Computed properties of SrZn2PAs (P4mm)

SrZn2PAs was modelled from SrMg2PAs (P4mm; itself a randomly generated crystal) by replacing Mg by Zn.

Method
r2SCAN: meta-GGA DFT (our DFT code), gave the structure
HSE03: hybrid DFT (our DFT code), at the r2SCAN geometry
PBEsol: plane-wave DFT (our DFT code), relaxed for itself
PET-OMAD-S: machine-learned potential, relaxed for itself

Computing times, on virtual CPUs of a shared Intel Xeon (Granite Rapids) server
Method | k-points | One run
r2SCAN (our DFT code) | 6×6×4 | 19 s on 1 CPU
r2SCAN (VASP) | 6×6×4 | not given
PBEsol (our DFT code) | 6×6×4 | 8.8 s on 1 CPU
HSE03 (our DFT code) | 4×4×2 | 2.4 min on 1 CPU
PET-OMAD-S | n/a | under 1 s on 1 CPU
One run is the wall time to compute the 5-atom cell from scratch, at fixed geometry with those k-points, plus any analysis of its bands, orbitals and charges, which differs between methods.

A machine-learned potential finds that this structure, once disturbed, distorts and gains at least 48 meV per atom. The formation energy's elemental references include orthorhombic P.

Structure
data_SrZn2PAs
_symmetry_space_group_name_H-M 'P4mm'
_symmetry_Int_Tables_number 99
_cell_length_a 4.148
_cell_length_b 4.148
_cell_length_c 6.979
_cell_angle_alpha 90
_cell_angle_beta 90
_cell_angle_gamma 90
loop_
_atom_site_label
_atom_site_fract_x
_atom_site_fract_y
_atom_site_fract_z
Zn1 0 0.5 0.5654
P1 0.5 0.5 0.3951
As1 0 0 0.808
Sr1 0.5 0.5 0.9663

Stability
At 0 K, PET-OMAD-S finds it unstable against strain.

Properties
Property | Method and value
Band gap (eV) | r2SCAN gives 0.54, HSE03 gives 0.79, PBEsol gives 0.12
Formation energy (eV/atom) | r2SCAN gives −0.701, PBEsol gives −0.558, PET-OMAD-S gives −0.556
Volume per atom (Å³) | r2SCAN gives 24.02, PBEsol gives 23.37, PET-OMAD-S gives 23.40
Harmonic-mean electron mass (m_e) | r2SCAN gives 0.209
Harmonic-mean hole mass (m_e) | r2SCAN gives 0.37

In r2SCAN the gap is indirect; the valence edge is mainly As p and P p; the conduction edge is mainly Zn s and Sr d.